Relaxed structures from a DFT study of a Si dangling bond (backed by three Si) near the interface of Si2N2O on Si(001)

They can include metastable forms and reference structures, such as a clean host or a free molecule. Learned potentials proposed many of the starting structures, and made any amorphous part.

A reaction's end (H9N50O25Si161, charge -1), relaxed in r2SCAN:
245
Lattice="11.5491 0 0 0 11.5491 0 -0.0578 0.2343 28.0609" pbc="T T T"
O 7.34 7.455 0.098
N 11.323 0.263 0.194
N 3.499 3.345 0.371
Si 1.202 8.126 0.586
Si 9.492 3.943 0.719
Si 6.536 11.492 0.687
Si 1.384 0.356 0.938
Si 5.096 3.716 0.927
Si 5.881 7.626 0.865
Si 9.699 0.117 1.005
Si 10.396 7.826 1.013
Si 2.09 4.099 1.159
Si 5.809 1.824 2.111
Si 9.607 5.883 2.102
Si 5.953 9.646 2.103
Si 1.891 9.846 2.081
Si 5.561 5.72 2.203
Si 1.934 6.16 2.22
Si 9.527 2.089 2.251
Si 9.743 9.699 2.281
Si 1.662 2.147 2.4
Si 3.889 9.755 3.396
Si 3.792 1.934 3.484
Si 7.627 5.818 3.452
Si 11.535 5.805 3.537
Si 7.622 2.008 3.591
Si 7.77 9.639 3.584
Si 0.087 9.772 3.632
Si 11.362 2.069 3.744
Si 3.755 5.924 3.656
Si 3.823 0.058 4.882
Si 7.686 0.053 4.918
Si 3.832 3.899 4.865
Si 7.661 3.95 4.906
Si 7.677 7.713 4.914
Si 11.535 7.77 4.899
Si 3.864 7.877 4.907
Si 11.499 0.101 5.019
Si 11.48 3.993 5.02
Si 1.919 0.086 6.294
Si 5.746 0.081 6.261
Si 9.569 0.069 6.34
Si 1.923 3.906 6.261
Si 5.733 3.944 6.254
Si 9.55 3.957 6.322
Si 1.921 7.795 6.262
Si 5.762 7.805 6.298
Si 9.608 7.758 6.287
Si 1.919 2.012 7.647
Si 5.757 2.023 7.618
Si 1.938 5.837 7.605
Si 5.734 5.849 7.64
Si 1.896 9.708 7.648
Si 9.578 2.019 7.663
Si 9.585 5.853 7.686
Si 5.758 9.733 7.657
Si 9.575 9.686 7.676
Si 3.841 2.036 8.996
Si 7.657 2.021 9.016
Si 11.527 2.011 8.993
Si 0.011 5.81 8.977
Si 3.819 5.827 9.012
Si 7.65 5.842 9.027
Si 3.826 9.725 9.015
Si 7.656 9.73 9.047
Si 11.528 9.7 9.014
Si 0.004 7.731 10.317
Si 3.825 7.764 10.329
Si -0.018 0.102 10.358
Si 3.836 0.135 10.363
Si 7.663 0.127 10.403
Si -0.005 3.909 10.395
Si 3.816 3.916 10.418
Si 7.661 3.913 10.416
Si 7.644 7.774 10.356
Si 9.614 7.736 11.633
Si 9.616 0.111 11.724
Si 1.912 0.171 11.72
Si 5.721 7.733 11.706
Si 1.917 7.767 11.692
Si 5.729 0.135 11.769
Si 1.893 3.907 11.815
Si 5.734 3.89 11.794
Si 9.614 3.9 11.763
Si 9.628 9.662 12.946
Si 1.907 9.75 12.952
Si 5.698 9.683 12.985
Si 5.749 5.823 13.116
Si 1.923 5.88 13.115
Si 9.577 5.867 13.057
Si 9.66 1.986 13.176
Si 1.891 2.003 13.26
Si 5.723 2.016 13.254
Si 7.671 9.548 14.204
Si 3.775 9.704 14.337
Si 0.002 9.831 14.279
Si 11.494 5.998 14.389
Si 7.738 1.942 14.526
Si 3.853 5.807 14.51
Si 7.68 5.781 14.469
Si -0.03 2.044 14.691
Si 3.791 1.99 14.708
Si 7.663 11.371 15.595
Si 3.778 7.81 15.718
Si 7.605 7.754 15.732
Si -0.017 8.003 15.668
Si 0.004 4.195 15.848
Si 7.826 3.891 15.901
Si 3.8 11.445 15.911
Si 11.442 11.497 15.942
Si 3.811 4.007 16.086
Si 9.562 8.224 16.911
Si 5.849 10.695 16.897
Si 1.858 7.869 17.083
Si 5.654 8.178 17.057
Si 5.903 3.668 17.222
Si 9.369 11.121 17.169
Si 9.741 4.422 17.322
Si 1.802 4.645 17.325
Si 1.83 11.104 17.258
O 9.291 1.008 18.006
N 1.689 6.306 18.027
N 1.909 9.446 17.983
N 9.105 9.593 18.056
N 6.091 2.192 18.259
H 10.082 3.352 18.283
O 5.322 7.262 18.422
O 1.497 3.497 18.479
Si 9.774 6.584 18.466
N 1.93 0.651 18.607
N 6.322 4.692 18.617
Si 6.156 0.493 18.73
N 8.264 7.158 19.093
Si 1.73 2.2 19.414
Si 5.507 5.972 19.413
Si 8.854 1.453 19.492
Si 6.652 3.262 19.5
Si 8.303 8.852 19.485
N 11.023 7.045 19.649
N 4.858 11.208 19.608
Si 3.316 0.336 19.718
Si 1.118 6.554 19.683
Si 1.657 9.454 19.69
N 7.499 0.476 19.879
H 7.915 6.676 19.916
O 6.818 9.387 19.936
N 3.378 2.046 19.953
N 8.25 3.014 19.965
N 4.114 5.125 19.979
O 0.077 9.654 20.027
N 2.107 7.91 20.341
O 10.127 1.16 20.45
N 2.517 10.626 20.617
Si 4.127 3.403 20.656
Si 10.849 8.402 20.728
O 5.719 3.115 20.838
N 1.344 5.298 20.766
O 6.277 6.473 20.815
Si 5.514 10.011 20.758
N 0.811 2.476 20.926
N 9.231 8.792 20.948
Si 3.003 5.461 21.224
N 4.733 8.585 21.433
Si 7.49 0.337 21.6
Si 10.852 2.06 21.596
Si 8.435 3.264 21.683
O 10.048 3.49 21.78
Si 1.35 3.884 21.778
Si 3.08 8.125 21.812
N 3.067 3.87 21.865
N 6.021 11.139 21.995
H 7.698 4.442 22.117
Si 5.917 7.442 22.1
O -0.023 8.197 22.192
Si 2.413 10.77 22.296
N 8.712 10.979 22.344
N 8.035 1.773 22.489
N 3.068 6.568 22.495
Si 8.689 9.295 22.493
N 7.173 8.471 22.745
O 3.604 11.729 22.724
O 1.069 11.426 22.854
N 2.593 9.248 22.999
Si 5.122 0.329 23.23
N 10.748 1.423 23.22
Si 9.133 0.72 23.419
N 5.142 2.04 23.392
N 0.796 4.233 23.398
N 5.402 6.357 23.435
H 6.018 2.542 23.46
H 6.797 8.784 23.642
Si 11.101 8.068 23.758
Si 0.806 1.087 23.91
O 7.953 6.051 23.857
N 10.529 6.492 23.928
N 9.738 9.129 23.927
N 2.172 2.14 23.98
Si 3.796 5.951 23.961
Si 3.838 2.599 24.319
N 3.481 4.311 24.444
Si 11.303 5.074 24.372
Si 6.532 5.955 24.603
Si 1.859 3.72 24.717
Si 2.187 9.34 24.665
Si 9.211 5.939 24.823
N 0.886 8.178 24.848
N 5.396 11.355 24.823
H 1.747 10.672 24.945
N 8.506 11.576 24.907
N 9.867 4.347 25.004
H 5.224 10.406 25.129
O 6.545 4.457 25.219
N 3.26 6.796 25.343
Si 9.19 10.043 25.291
O 0.552 0.694 25.464
N 0.77 5.43 25.768
Si 1.569 6.921 25.827
O 6.441 7.102 25.76
O 3.428 9.293 25.773
N 4.116 2.069 25.985
Si 5.409 0.972 26.082
N 6.854 1.955 26.149
O 8.047 9.19 26.091
O 8.922 6.689 26.233
N 9.791 1.747 26.33
O 10.373 10.509 26.306
Si 8.254 0.989 26.381
N 1.624 3.191 26.37
Si 9.758 3.442 26.447
Si 10.975 0.48 26.573
Si 6.868 3.623 26.603
Si 7.697 7.701 26.606
Si 3.563 7.906 26.642
Si 2.94 2.417 27.181
Si 0.814 4.405 27.269
N 8.364 3.895 27.36
N 2.047 7.502 27.372
O 5.449 11.653 27.467
O 5.778 4.246 27.579
N 10.779 4.035 27.679
O 4.739 8.038 27.708
H 9.797 8.252 27.717
H 0.669 9.458 27.694
O 2.429 0.994 27.83
N 8.138 0.3 28.017

A reaction's end (H9N50O25Si161, charge -1), relaxed in r2SCAN:
245
Lattice="11.5491 0 0 0 11.5491 0 -0.0578 0.2343 28.0609" pbc="T T T"
O 7.337 7.458 0.115
N 11.312 0.269 0.184
N 3.495 3.342 0.365
Si 9.485 3.952 0.729
Si 10.4 7.809 0.715
Si 6.533 11.488 0.678
Si 1.367 0.337 0.918
Si 5.095 3.709 0.929
Si 5.879 7.629 0.875
Si 1.284 7.756 0.9
Si 9.689 0.086 1.008
Si 2.069 4.035 1.15
Si 9.641 5.958 2.034
Si 1.876 9.791 2.033
Si 5.81 1.816 2.11
Si 5.959 9.645 2.104
Si 9.522 2.075 2.242
Si 5.584 5.713 2.2
Si 9.77 9.593 2.173
Si 1.661 2.098 2.42
Si 1.909 5.998 2.361
Si 7.671 5.819 3.424
Si 3.88 9.76 3.367
Si 3.8 1.921 3.487
Si 7.817 9.614 3.537
Si 7.627 1.996 3.589
Si 11.453 5.777 3.572
Si 0.061 9.738 3.585
Si 11.347 2.046 3.747
Si 3.811 5.924 3.688
Si 3.826 0.044 4.881
Si 3.832 3.884 4.873
Si 7.672 3.949 4.885
Si 7.681 7.708 4.894
Si 11.524 7.762 4.892
Si 3.86 7.897 4.907
Si 7.704 11.575 4.89
Si 11.509 0.065 4.995
Si 11.479 3.957 5.04
Si 5.762 0.061 6.242
Si 5.747 3.939 6.244
Si 1.92 0.073 6.286
Si 1.924 3.891 6.269
Si 9.543 3.937 6.328
Si 9.602 7.749 6.284
Si 1.911 7.787 6.257
Si 5.768 7.805 6.285
Si 9.579 11.597 6.323
Si 1.927 1.995 7.647
Si 5.767 2.008 7.601
Si 1.936 5.83 7.602
Si 5.734 5.846 7.629
Si 1.896 9.698 7.645
Si 9.58 1.996 7.657
Si 9.584 5.842 7.68
Si 5.762 9.725 7.652
Si 9.575 9.676 7.673
Si -0.019 2.001 8.988
Si 3.852 2.022 8.987
Si 7.659 2.006 9.01
Si 0.009 5.803 8.974
Si 3.821 5.821 9.005
Si 7.649 5.835 9.021
Si 3.828 9.716 9.01
Si 7.657 9.721 9.046
Si 11.528 9.692 9.011
Si 0.004 7.724 10.315
Si 3.826 7.757 10.326
Si -0.018 0.094 10.357
Si 3.839 0.126 10.36
Si 7.661 0.118 10.403
Si -0.004 3.9 10.39
Si 3.821 3.906 10.409
Si 7.662 3.903 10.408
Si 7.644 7.766 10.353
Si 9.614 7.73 11.631
Si 9.615 0.106 11.723
Si 1.914 0.165 11.717
Si 5.721 7.726 11.705
Si 1.918 7.761 11.688
Si 5.729 0.126 11.77
Si 1.896 3.9 11.808
Si 5.735 3.883 11.788
Si 9.613 3.894 11.758
Si 9.626 9.656 12.945
Si 1.907 9.744 12.95
Si 5.698 9.675 12.986
Si 5.749 5.816 13.114
Si 1.924 5.873 13.11
Si 9.577 5.861 13.054
Si 9.658 1.982 13.174
Si 1.891 1.998 13.257
Si 5.722 2.011 13.252
Si 7.671 9.542 14.206
Si 3.774 9.699 14.338
Si 0.001 9.826 14.277
Si 11.495 5.992 14.385
Si 7.736 1.939 14.527
Si 3.853 5.803 14.508
Si 7.681 5.777 14.469
Si 3.791 1.988 14.706
Si 11.518 2.042 14.688
Si 7.661 11.368 15.595
Si 7.603 7.749 15.735
Si 3.779 7.804 15.72
Si -0.02 7.998 15.665
Si 0.001 4.192 15.847
Si 7.824 3.889 15.904
Si 3.799 11.444 15.909
Si 11.44 11.495 15.939
Si 3.809 4.005 16.087
Si 9.561 8.221 16.913
Si 5.848 10.693 16.897
Si 1.855 7.867 17.08
Si 5.653 8.176 17.064
Si 5.899 3.673 17.227
Si 9.368 11.12 17.168
Si 9.74 4.421 17.324
Si 1.798 4.645 17.326
Si 1.828 11.108 17.255
O 9.289 1.009 18.002
N 1.686 6.305 18.028
N 1.907 9.447 17.977
N 9.105 9.591 18.056
N 6.088 2.195 18.261
H 10.083 3.35 18.284
O 5.322 7.267 18.434
O 1.492 3.505 18.488
Si 9.772 6.584 18.471
N 1.931 0.662 18.6
N 6.314 4.696 18.625
Si 6.159 0.497 18.727
N 8.263 7.157 19.1
Si 1.727 2.206 19.419
Si 5.505 5.977 19.427
Si 8.853 1.459 19.488
Si 6.647 3.265 19.504
Si 8.305 8.852 19.486
N 4.86 11.213 19.604
Si 3.317 0.342 19.709
Si 1.117 6.554 19.685
N 11.022 7.045 19.654
Si 1.657 9.454 19.682
N 7.501 0.48 19.876
H 7.918 6.678 19.927
O 6.82 9.39 19.935
N 3.375 2.051 19.957
N 8.247 3.018 19.966
N 4.11 5.133 19.994
O 0.077 9.654 20.022
N 2.109 7.91 20.335
O 10.129 1.167 20.443
N 2.518 10.629 20.601
Si 4.12 3.408 20.663
Si 10.849 8.405 20.73
O 5.714 3.117 20.842
N 1.341 5.308 20.78
O 6.271 6.473 20.835
Si 5.515 10.013 20.753
N 0.809 2.486 20.934
N 9.23 8.794 20.951
Si 3.001 5.467 21.242
N 4.734 8.588 21.427
Si 7.493 0.341 21.597
Si 10.848 2.064 21.594
Si 8.435 3.269 21.685
O 10.047 3.495 21.781
Si 1.341 3.896 21.789
Si 3.083 8.125 21.801
N 3.059 3.872 21.873
N 6.025 11.141 21.991
H 7.697 4.446 22.119
Si 5.912 7.451 22.116
O -0.02 8.213 22.195
Si 2.415 10.778 22.278
N 8.715 10.984 22.34
N 8.036 1.776 22.489
N 3.063 6.578 22.511
Si 8.687 9.301 22.495
O 3.608 11.734 22.706
N 7.171 8.479 22.752
O 1.066 11.433 22.827
N 2.596 9.254 22.975
Si 5.124 0.329 23.222
N 10.747 1.425 23.216
Si 9.132 0.721 23.42
N 5.154 2.042 23.384
H 6.035 2.536 23.446
N 0.799 4.256 23.427
N 5.383 6.397 23.475
H 6.811 8.778 23.66
Si 11.1 8.087 23.76
Si 0.807 1.083 23.896
O 7.945 6.06 23.859
N 10.534 6.507 23.929
N 9.732 9.137 23.928
N 2.188 2.131 23.964
Si 3.775 5.976 23.997
Si 3.859 2.608 24.311
N 3.485 4.317 24.442
Si 11.311 5.102 24.412
Si 6.532 5.98 24.626
Si 2.215 9.357 24.636
Si 1.875 3.69 24.685
Si 9.21 5.951 24.819
N 5.391 11.361 24.817
N 0.884 8.235 24.854
H 1.857 10.724 24.87
N 8.504 11.575 24.907
N 9.868 4.358 25.008
H 5.231 10.41 25.123
O 6.537 4.474 25.226
Si 9.195 10.045 25.3
N 3.205 6.791 25.401
O 0.555 0.71 25.454
O 3.462 9.286 25.741
N 0.69 5.516 25.845
O 6.459 7.123 25.785
Si 1.508 6.984 25.883
N 4.113 2.075 25.976
Si 5.407 0.977 26.078
N 6.849 1.962 26.142
O 8.062 9.202 26.115
O 8.931 6.691 26.233
N 9.783 1.755 26.315
N 1.621 3.235 26.347
O 10.392 10.519 26.295
Si 8.248 0.993 26.377
Si 9.75 3.45 26.449
Si 10.969 0.5 26.561
Si 6.866 3.631 26.602
Si 7.728 7.711 26.634
Si 3.544 7.931 26.664
H 1.687 10.431 26.989
H 1.071 10.028 27.077
Si 2.932 2.438 27.162
Si 0.79 4.426 27.265
N 8.358 3.899 27.361
N 1.997 7.628 27.408
O 5.436 11.657 27.462
O 5.767 4.239 27.579
N 10.775 4.007 27.692
O 4.718 8.027 27.73
O 2.401 1.023 27.814
N 8.129 0.302 28.007

A reaction's end (H9N50O25Si161, charge -1), relaxed in r2SCAN:
245
Lattice="11.5491 0 0 0 11.5491 0 -0.0578 0.2343 28.0609" pbc="T T T"
O 7.364 7.479 0.093
N 11.32 0.229 0.171
N 3.479 3.334 0.358
Si 9.184 3.945 0.742
Si 6.529 11.487 0.674
Si 1.372 0.329 0.9
Si 5.102 3.696 0.89
Si 5.904 7.619 0.867
Si 1.369 7.76 0.917
Si 9.693 0.117 0.998
Si 10.49 7.801 1.018
Si 2.047 4.016 1.137
H 7.764 4.101 1.405
Si 1.905 9.804 2.042
Si 5.822 1.821 2.096
Si 9.694 5.85 2.096
Si 5.975 9.638 2.1
Si 9.549 2.094 2.231
Si 5.638 5.689 2.173
Si 9.761 9.681 2.248
Si 1.675 2.082 2.419
Si 1.942 5.976 2.368
Si 7.695 5.833 3.432
Si 3.909 9.755 3.378
Si 3.819 1.912 3.475
Si 7.65 1.982 3.571
Si 11.507 5.803 3.62
Si 7.798 9.616 3.577
Si 0.097 9.752 3.619
Si 11.359 2.038 3.738
Si 3.864 5.926 3.664
Si 3.841 0.045 4.883
Si 3.849 3.882 4.856
Si 7.686 3.942 4.869
Si 7.7 7.7 4.92
Si 0.009 7.778 4.936
Si 3.884 7.888 4.908
Si 7.704 11.587 4.907
Si 11.524 0.082 5.015
Si 11.494 3.95 5.042
Si 5.763 3.938 6.234
Si 1.939 0.071 6.297
Si 5.768 0.06 6.256
Si 1.944 3.895 6.263
Si 9.552 3.938 6.322
Si 1.948 7.794 6.279
Si 5.784 7.806 6.3
Si 9.62 7.758 6.304
Si 9.586 11.597 6.332
Si 1.938 2 7.648
Si 5.773 2.014 7.602
Si 1.952 5.827 7.608
Si 5.746 5.84 7.63
Si 9.592 2.001 7.659
Si 9.598 5.839 7.684
Si 1.919 9.703 7.664
Si 5.77 9.726 7.666
Si 9.59 9.682 7.689
Si -0.008 2.003 8.99
Si 3.861 2.025 8.992
Si 7.668 2.008 9.009
Si 0.022 5.8 8.978
Si 3.835 5.818 9.011
Si 7.66 5.834 9.023
Si -0.005 9.693 9.021
Si 3.844 9.72 9.03
Si 7.668 9.723 9.055
Si 0.015 7.721 10.32
Si 3.836 7.754 10.333
Si -0.006 0.097 10.362
Si 3.849 0.132 10.371
Si 7.67 0.122 10.407
Si 0.006 3.9 10.395
Si 3.829 3.906 10.416
Si 7.671 3.903 10.41
Si 7.653 7.764 10.357
Si 9.623 7.728 11.634
Si 9.624 0.108 11.726
Si 1.923 0.167 11.724
Si 5.731 7.725 11.71
Si 1.926 7.758 11.694
Si 5.739 0.13 11.777
Si 1.904 3.899 11.815
Si 5.745 3.882 11.793
Si 9.622 3.894 11.761
Si 9.633 9.656 12.946
Si 1.913 9.743 12.953
Si 5.704 9.676 12.988
Si 5.756 5.815 13.118
Si 1.93 5.872 13.116
Si 9.583 5.86 13.058
Si 9.665 1.982 13.178
Si 1.898 1.999 13.264
Si 5.73 2.013 13.259
Si 7.676 9.542 14.207
Si 3.78 9.699 14.34
Si 0.007 9.826 14.28
Si 11.499 5.992 14.39
Si 7.743 1.939 14.531
Si 3.858 5.802 14.511
Si 7.687 5.776 14.473
Si -0.026 2.041 14.693
Si 3.797 1.988 14.711
Si 7.665 11.367 15.596
Si 7.606 7.749 15.736
Si 3.782 7.804 15.721
Si -0.016 7.997 15.668
Si 7.827 3.888 15.909
Si 0.005 4.191 15.851
Si 3.802 11.443 15.912
Si 11.443 11.494 15.943
Si 3.812 4.006 16.09
Si 9.563 8.22 16.914
Si 5.851 10.692 16.898
Si 1.858 7.866 17.083
Si 5.655 8.176 17.064
Si 5.9 3.672 17.229
Si 9.369 11.119 17.17
Si 9.743 4.418 17.327
Si 1.801 4.645 17.329
Si 1.831 11.107 17.259
O 9.287 1.008 18.003
N 1.689 6.305 18.031
N 1.909 9.446 17.979
N 9.104 9.589 18.056
N 6.086 2.195 18.262
H 10.087 3.348 18.287
O 5.321 7.265 18.432
O 1.493 3.503 18.488
Si 9.773 6.58 18.47
N 1.931 0.661 18.603
N 6.313 4.695 18.627
Si 6.154 0.496 18.728
N 8.261 7.154 19.093
Si 1.728 2.206 19.421
Si 5.504 5.977 19.428
Si 8.851 1.456 19.49
Si 6.647 3.263 19.506
Si 8.301 8.849 19.484
N 4.854 11.21 19.603
Si 3.313 0.342 19.716
Si 1.117 6.551 19.689
N 11.021 7.039 19.653
Si 1.652 9.452 19.683
N 7.496 0.478 19.876
H 7.914 6.674 19.918
O 6.816 9.386 19.934
N 3.375 2.052 19.96
N 8.246 3.015 19.966
N 4.111 5.135 20.001
O 0.071 9.65 20.016
N 2.104 7.91 20.341
O 10.128 1.164 20.442
N 2.508 10.627 20.604
Si 4.122 3.408 20.668
Si 10.847 8.401 20.727
O 5.715 3.116 20.844
N 1.343 5.301 20.778
O 6.274 6.478 20.832
Si 5.51 10.011 20.753
N 0.811 2.481 20.936
N 9.227 8.786 20.948
Si 2.999 5.467 21.248
N 4.724 8.588 21.429
Si 7.486 0.338 21.597
Si 10.847 2.062 21.594
Si 8.434 3.265 21.686
O 10.046 3.492 21.778
Si 1.346 3.891 21.793
Si 3.072 8.128 21.813
N 3.064 3.873 21.88
N 6.017 11.139 21.99
H 7.696 4.443 22.117
Si 5.905 7.453 22.112
O -0.017 8.21 22.19
Si 2.407 10.778 22.281
N 8.71 10.979 22.332
N 8.032 1.772 22.489
N 3.042 6.58 22.519
Si 8.683 9.296 22.489
O 3.595 0.202 22.681
N 7.166 8.476 22.75
O 1.062 11.42 22.848
N 2.597 9.262 22.994
Si 5.107 0.329 23.215
N 10.743 1.419 23.214
Si 9.129 0.713 23.415
N 5.14 2.039 23.386
N 0.803 4.259 23.421
H 6.019 2.533 23.469
N 5.367 6.396 23.459
H 6.793 8.8 23.645
Si 11.095 8.075 23.752
Si 0.798 1.082 23.902
O 7.932 6.036 23.865
N 10.521 6.501 23.916
N 9.733 9.131 23.916
N 2.169 2.134 23.971
Si 3.762 5.97 23.998
Si 3.84 2.605 24.313
Si 11.31 5.101 24.397
N 3.466 4.316 24.457
Si 6.505 5.937 24.597
Si 1.853 3.695 24.709
Si 2.191 9.353 24.654
Si 9.206 5.926 24.812
N 0.877 8.206 24.85
N 5.347 11.331 24.804
H 1.779 10.691 24.948
N 8.502 11.558 24.899
N 9.879 4.342 24.974
O 6.449 4.412 25.132
H 5.144 10.383 25.096
Si 9.188 10.03 25.285
N 3.208 6.791 25.408
O 0.547 0.685 25.453
N 0.691 5.496 25.843
O 6.434 7.049 25.791
O 3.447 9.295 25.752
Si 1.51 6.963 25.878
N 4.091 2.057 25.973
Si 5.374 0.939 26.071
N 6.816 1.91 26.103
O 8.045 9.173 26.08
O 8.935 6.694 26.22
N 9.777 1.735 26.308
O 10.385 10.484 26.296
Si 8.237 0.984 26.365
N 1.579 3.215 26.362
Si 9.742 3.444 26.431
Si 6.812 3.588 26.514
Si 10.955 0.476 26.55
Si 7.699 7.683 26.596
Si 3.546 7.938 26.662
Si 2.91 2.428 27.156
N 8.306 3.885 27.208
Si 0.7 4.39 27.286
N 1.985 7.656 27.395
O 5.722 4.192 27.508
O 5.426 11.628 27.462
N 10.678 4.031 27.711
O 4.718 8.018 27.736
H 10.032 8.169 27.664
O 2.402 0.997 27.799
N 8.127 0.298 28.005

A reaction's end (H9N50O25Si161, charge -1), relaxed in r2SCAN:
245
Lattice="11.5491 0 0 0 11.5491 0 -0.0578 0.2343 28.0609" pbc="T T T"
O 7.295 7.775 0.097
N 11.323 0.209 0.167
H 7.132 5.321 0.245
N 3.487 3.319 0.372
H 7.715 5.648 0.563
Si 9.5 3.89 0.733
Si 10.373 7.778 0.735
Si 6.532 11.49 0.676
Si 1.375 0.308 0.903
Si 5.083 3.694 0.934
Si 5.843 7.729 0.885
Si 1.248 7.754 0.892
Si 9.693 0.042 0.994
Si 2.063 4.02 1.155
Si 1.867 9.777 2.029
Si 5.81 1.815 2.119
Si 9.656 5.91 2.058
Si 5.926 9.694 2.148
Si 9.531 2.026 2.244
Si 5.585 5.747 2.171
Si 9.754 9.567 2.181
Si 1.658 2.074 2.412
Si 1.909 5.996 2.35
Si 7.664 5.817 3.43
Si 3.854 9.77 3.39
Si 3.795 1.913 3.489
Si 7.632 1.984 3.591
Si 11.467 5.768 3.583
Si 7.805 9.613 3.55
Si 0.051 9.73 3.583
Si 11.352 2.027 3.749
Si 3.816 5.93 3.672
Si 3.811 0.049 4.898
Si 3.833 3.886 4.862
Si 7.671 3.942 4.885
Si 7.68 7.702 4.902
Si 11.526 7.757 4.896
Si 3.856 7.892 4.91
Si 7.702 11.571 4.902
Si 11.506 0.052 5.001
Si 11.482 3.943 5.041
Si 5.757 0.057 6.248
Si 5.744 3.931 6.241
Si 1.911 0.07 6.301
Si 1.928 3.887 6.268
Si 9.544 3.932 6.326
Si 9.603 7.747 6.286
Si 1.911 7.783 6.263
Si 5.765 7.799 6.288
Si 9.579 11.593 6.331
Si 5.763 2.005 7.603
Si 1.935 5.824 7.603
Si 5.733 5.838 7.628
Si 1.924 1.995 7.652
Si 9.58 1.994 7.66
Si 9.585 5.837 7.68
Si 1.896 9.693 7.652
Si 5.76 9.719 7.656
Si 9.575 9.671 7.678
Si 3.85 2.018 8.99
Si 7.657 2.003 9.01
Si 11.529 2.001 8.993
Si 0.008 5.798 8.975
Si 3.82 5.815 9.005
Si 7.648 5.831 9.02
Si 3.829 9.712 9.014
Si 7.657 9.717 9.048
Si 11.527 9.688 9.017
Si 0.004 7.719 10.318
Si 3.826 7.751 10.327
Si -0.017 0.093 10.359
Si 3.839 0.123 10.363
Si 7.661 0.115 10.403
Si -0.006 3.899 10.395
Si 3.819 3.903 10.411
Si 7.661 3.9 10.408
Si 7.644 7.761 10.353
Si 9.614 7.727 11.633
Si 9.615 0.104 11.725
Si 1.915 0.162 11.719
Si 5.721 7.723 11.705
Si 1.918 7.757 11.689
Si 5.729 0.124 11.77
Si 1.896 3.898 11.81
Si 5.735 3.881 11.789
Si 9.612 3.893 11.76
Si 9.627 9.653 12.946
Si 1.908 9.741 12.951
Si 5.698 9.674 12.984
Si 5.75 5.814 13.114
Si 1.925 5.871 13.112
Si 9.576 5.859 13.057
Si 9.657 1.981 13.176
Si 1.892 1.996 13.258
Si 5.722 2.009 13.251
Si 7.67 9.542 14.204
Si 3.776 9.698 14.338
Si 0.003 9.824 14.278
Si 11.495 5.99 14.386
Si 7.734 1.939 14.527
Si 3.854 5.803 14.509
Si 7.679 5.777 14.47
Si -0.03 2.039 14.688
Si 3.792 1.986 14.706
Si 7.66 11.368 15.592
Si 7.599 7.75 15.734
Si 3.782 7.805 15.722
Si -0.017 7.995 15.665
Si 0.004 4.189 15.847
Si 7.822 3.889 15.905
Si 3.799 11.443 15.908
Si 11.441 11.493 15.94
Si 3.81 4.005 16.085
Si 9.56 8.221 16.905
Si 5.848 10.696 16.897
Si 1.858 7.867 17.081
Si 5.653 8.178 17.069
Si 5.898 3.679 17.23
Si 9.367 11.122 17.164
Si 9.741 4.417 17.319
Si 1.804 4.645 17.323
Si 1.829 11.108 17.258
O 9.288 1.013 17.997
N 1.697 6.303 18.026
N 1.908 9.447 17.979
N 9.105 9.59 18.049
N 6.085 2.201 18.262
H 10.085 3.351 18.284
O 5.323 7.274 18.443
O 1.496 3.508 18.488
Si 9.772 6.579 18.458
N 1.936 0.665 18.601
N 6.31 4.702 18.629
Si 6.157 0.502 18.725
N 8.262 7.152 19.091
Si 1.732 2.21 19.419
Si 5.505 5.983 19.437
Si 8.854 1.467 19.482
Si 6.645 3.27 19.506
Si 8.304 8.85 19.476
N 11.028 7.037 19.632
N 4.862 11.214 19.605
Si 3.32 0.345 19.711
Si 1.126 6.551 19.682
Si 1.663 9.451 19.686
N 7.501 0.488 19.869
H 7.921 6.675 19.921
O 6.823 9.391 19.934
N 3.378 2.055 19.962
N 8.246 3.026 19.965
N 4.111 5.138 20.004
O 0.085 9.646 20.033
N 2.12 7.907 20.336
O 10.132 1.178 20.434
N 2.521 10.63 20.602
Si 4.122 3.413 20.669
Si 10.851 8.387 20.716
O 5.715 3.122 20.846
N 1.346 5.312 20.787
O 6.269 6.477 20.849
Si 5.519 10.015 20.756
N 0.814 2.49 20.932
N 9.236 8.788 20.933
Si 3.004 5.472 21.255
N 4.736 8.595 21.445
Si 7.495 0.346 21.588
Si 10.852 2.072 21.588
Si 8.438 3.275 21.684
O 10.051 3.502 21.776
Si 1.345 3.898 21.792
Si 3.083 8.131 21.812
N 3.062 3.876 21.882
N 6.03 11.146 21.988
H 7.705 4.453 22.129
Si 5.917 7.456 22.134
O -0.018 8.141 22.172
Si 2.416 10.783 22.277
N 8.724 10.989 22.314
N 8.041 1.78 22.483
N 3.07 6.584 22.524
Si 8.697 9.305 22.47
N 7.184 8.483 22.75
O 3.61 11.737 22.704
O 1.074 11.443 22.831
N 2.581 9.262 22.983
Si 5.126 0.329 23.219
N 10.754 1.431 23.209
Si 9.142 0.721 23.401
N 5.157 2.041 23.389
N 0.793 4.256 23.427
H 6.038 2.533 23.453
N 5.388 6.413 23.509
Si 11.097 8.054 23.736
H 6.842 8.783 23.664
Si 0.814 1.096 23.894
O 7.935 6.085 23.917
N 9.764 9.141 23.877
N 2.189 2.145 23.96
Si 3.776 5.987 24.016
N 10.507 6.493 23.961
Si 3.859 2.612 24.314
Si 11.292 5.085 24.413
N 3.487 4.325 24.454
Si 2.169 9.35 24.641
Si 1.874 3.704 24.695
Si 6.52 5.974 24.671
N 0.874 8.189 24.828
N 5.383 11.338 24.809
Si 9.197 5.948 24.878
H 1.723 10.678 24.928
N 8.524 11.56 24.879
N 9.854 4.346 25.029
H 5.196 10.388 25.103
O 6.543 4.453 25.238
Si 9.226 10.035 25.247
N 3.201 6.798 25.423
O 0.574 0.715 25.453
O 3.414 9.311 25.747
N 0.699 5.484 25.839
Si 1.495 6.967 25.878
O 6.431 7.082 25.868
N 4.116 2.059 25.973
O 8.064 9.187 26.001
Si 5.403 0.95 26.069
N 6.856 1.916 26.108
N 9.797 1.711 26.302
O 8.899 6.686 26.297
O 10.424 10.481 26.256
Si 8.257 0.957 26.359
N 1.63 3.216 26.351
Si 9.759 3.401 26.449
Si 10.984 0.463 26.544
Si 6.876 3.569 26.59
Si 7.708 7.756 26.642
Si 3.503 7.963 26.675
Si 2.936 2.413 27.161
Si 0.793 4.401 27.266
N 8.368 3.806 27.365
N 1.947 7.659 27.393
O 5.434 11.645 27.463
O 5.752 4.133 27.564
N 10.784 3.963 27.69
O 2.407 0.991 27.801
O 4.652 8.073 27.763
N 8.131 0.273 27.994
